Relaxed surfaces of InAg (Pm-3m)

Miller indices refer to the conventional cell with roughly a = 3.4 Å. A slab's termination, or an adsorbate's site, needn't be the most stable one. Unless it was free, the lattice is the bulk crystal's, which may come from another functional.

A (211) slab (11 Ag and 11 In atoms), relaxed in r2SCAN+rVV10 with the first 10 atoms held:
22
Lattice="4.8556 0 0 0 5.9469 0 0 0 28.4171" pbc="T T F"
In 2.428 1.982 11.405
Ag 2.428 4.956 11.405
In 0 0 12.807
Ag 0 2.973 12.807
Ag 2.428 0.991 14.209
In 2.428 3.965 14.209
In 0 1.982 15.61
Ag 0 4.956 15.61
In 2.428 0 17.012
Ag 2.428 2.973 17.012
In 0 2.734 7.115
Ag 0 5.65 7.697
In 2.428 1.129 8.252
Ag 2.428 4.142 8.347
Ag 0 1.163 10.141
In 0 4.069 10.064
Ag 0 0.819 18.276
In 0 3.86 18.353
Ag 2.428 3.787 20.07
In 2.428 0.853 20.165
Ag 0 2.279 20.72
In 0 5.195 21.302

A (211) slab (22 Ag and 22 In atoms), relaxed in r2SCAN+rVV10 with the first 24 atoms held:
44
Lattice="5.9469 0 0 0 9.7113 0 0 0 29.8188" pbc="T T F"
In 0 2.428 11.405
Ag 2.973 2.428 11.405
In 0 7.283 11.405
Ag 2.973 7.283 11.405
Ag 0.991 0 12.807
In 3.965 0 12.807
Ag 0.991 4.856 12.807
In 3.965 4.856 12.807
In 1.982 2.428 14.209
Ag 4.956 2.428 14.209
In 1.982 7.283 14.209
Ag 4.956 7.283 14.209
In 0 0 15.61
Ag 2.973 0 15.61
In 0 4.856 15.61
Ag 2.973 4.856 15.61
Ag 0.991 2.428 17.012
In 3.965 2.428 17.012
Ag 0.991 7.283 17.012
In 3.965 7.283 17.012
In 1.982 0 18.414
Ag 4.956 0 18.414
In 1.982 4.856 18.414
Ag 4.956 4.856 18.414
In 0.328 -0.001 7.32
Ag 3.254 0.002 7.779
In 4.618 2.499 8.424
In 4.621 7.217 8.401
Ag 1.635 2.478 8.75
Ag 1.639 7.234 8.758
Ag 0.085 4.856 9.475
In 2.979 4.857 9.636
In 1.864 0 10.175
Ag 4.863 0.002 10.17
In 0.118 7.283 19.644
Ag 3.067 7.282 19.649
In 4.95 2.427 20.182
Ag 1.898 2.427 20.344
Ag 0.344 0.049 21.061
Ag 0.348 4.806 21.068
In 3.308 0.067 21.417
In 3.311 4.785 21.395
Ag 4.676 7.281 22.04
In 1.654 7.284 22.498

A (221) slab (28 Ag and 28 In atoms), relaxed in r2SCAN+rVV10 with the first 26 atoms held:
56
Lattice="7.6775 0 0 -3.071 9.2129 0 0 0 30.4228" pbc="T T F"
Ag 5.374 4.351 11.778
Ag 3.839 8.957 11.778
In 0 2.559 12.35
In -1.535 7.166 12.35
Ag 2.303 0.768 12.922
Ag 0.768 5.374 12.922
In 3.071 3.583 13.495
In 1.535 8.189 13.495
Ag 5.374 1.791 14.067
Ag 3.839 6.398 14.067
In 0 0 14.639
In -1.535 4.606 14.639
Ag 0.768 2.815 15.211
Ag -0.768 7.422 15.211
In 3.071 1.024 15.784
In 1.535 5.63 15.784
Ag 3.839 3.839 16.356
Ag 2.303 8.445 16.356
In 6.142 2.047 16.928
In 4.606 6.654 16.928
Ag 0.768 0.256 17.5
Ag -0.768 4.862 17.5
In 1.535 3.071 18.073
In 0 7.677 18.073
Ag 3.839 1.28 18.645
Ag 2.303 5.886 18.645
In -0.756 8.462 7.671
Ag 0.129 1.219 7.893
In 5.188 0.26 8.281
In 0.736 3.901 8.287
In 3.678 4.93 8.303
Ag 3.012 2.118 8.426
Ag 1.472 6.681 8.564
Ag 5.731 3.085 8.822
Ag 4.273 7.737 8.865
In -1.197 5.914 9.479
In 1.376 0.713 10.295
Ag 2.263 3.6 10.823
Ag 0.643 8.237 10.767
In 4.64 1.684 11.126
In 2.977 6.318 11.151
In 4.701 3.918 19.271
In 3.037 8.553 19.297
Ag 5.414 6.637 19.6
Ag -0.643 1.999 19.656
In 1.695 0.31 20.128
In 1.197 4.322 20.944
Ag 3.404 2.499 21.558
Ag 1.947 7.152 21.6
Ag 6.205 3.556 21.859
Ag 4.666 8.119 21.997
In 5.561 0.764 22.142
In 4 5.306 22.12
In -0.736 6.336 22.136
Ag -0.129 9.018 22.53
In 0.756 1.774 22.752

A (111) slab (16 Ag and 16 In atoms), relaxed in r2SCAN+rVV10 with the first 14 atoms held:
32
Lattice="4.8556 0 0 0 8.4102 0 0 0 30.2585" pbc="T T F"
Ag 2.428 1.402 12.156
Ag 0 5.607 12.156
In 0 0 13.147
In 2.428 4.205 13.147
Ag 0 2.803 14.138
Ag 2.428 7.009 14.138
In 2.428 1.402 15.129
In 0 5.607 15.129
Ag 0 0 16.12
Ag 2.428 4.205 16.12
In 0 2.803 17.112
In 2.428 7.009 17.112
Ag 2.428 1.402 18.103
Ag 0 5.607 18.103
In 0 1.059 7.521
In 0 6.519 8.201
Ag 0 3.739 8.49
Ag 2.428 5.171 8.61
Ag 2.428 8.052 8.582
In 2.428 2.364 9.172
Ag 0 0.005 10.411
In 2.428 6.788 11.103
In 0 2.884 11.2
In 2.428 4.125 19.058
In 0 0.22 19.155
Ag 2.428 7.003 19.848
In 0 4.644 21.086
Ag 0 1.837 21.648
Ag 0 7.366 21.677
Ag 2.428 3.27 21.769
In 2.428 0.489 22.058
In 2.428 5.95 22.738

A (110) slab (6 Ag and 6 In atoms), relaxed in r2SCAN+rVV10 with the first 4 atoms held:
12
Lattice="3.4335 0 0 0 4.8556 0 0 0 26.5391" pbc="T T F"
In 0 0 12.056
Ag 1.717 2.428 12.056
Ag 1.717 0 14.483
In 0 2.428 14.483
In 0 0 6.952
Ag 1.717 2.428 7.326
Ag 1.717 0 9.601
In 0 2.428 9.633
In 0 0 16.906
Ag 1.717 2.428 16.938
Ag 1.717 0 19.213
In 0 2.428 19.587
